Relaxed point defects in SiAl3Ni2 (I4/mmm)

Each is one defect in a periodic cell, named by the atoms that it adds and removes. Nearby atoms may have rearranged, and its site needn't be the most stable one. Unless it was free, the lattice is the bulk crystal's, which may come from another functional.

One interstitial He atom (Al12HeNi8Si4), relaxed in r2SCAN with the lattice free:
25
Lattice="3.989 3.989 0 3.9656 -3.9656 0 -5.9483 5.9483 -11.4299" pbc="T T T"
Si -1.976 5.961 -10.275
Si 2.002 5.973 -10.275
Al 0.001 1.99 -8.729
Al -1.981 3.973 -8.729
Al 1.995 3.984 -8.729
Al 0.013 5.966 -8.729
Ni 0.007 3.978 -7.232
Ni 3.984 3.99 -7.232
Ni 1.99 1.995 -7.108
Ni 2.002 5.973 -7.11
Al 0.001 1.99 -5.737
Al -1.982 3.972 -5.737
Al 1.996 3.984 -5.737
Al 0.013 5.967 -5.737
Ni 0.007 3.978 -4.365
Ni 3.984 3.99 -4.364
Ni 1.99 1.995 -4.241
Ni 2.002 5.973 -4.241
Al 1.984 0.007 -2.744
Al 0.002 1.99 -2.744
Al 3.978 2.001 -2.744
Al 1.995 3.983 -2.744
Si 3.973 0.013 -1.199
Si 3.984 3.99 -1.199
He 5.967 2.007 -0.022
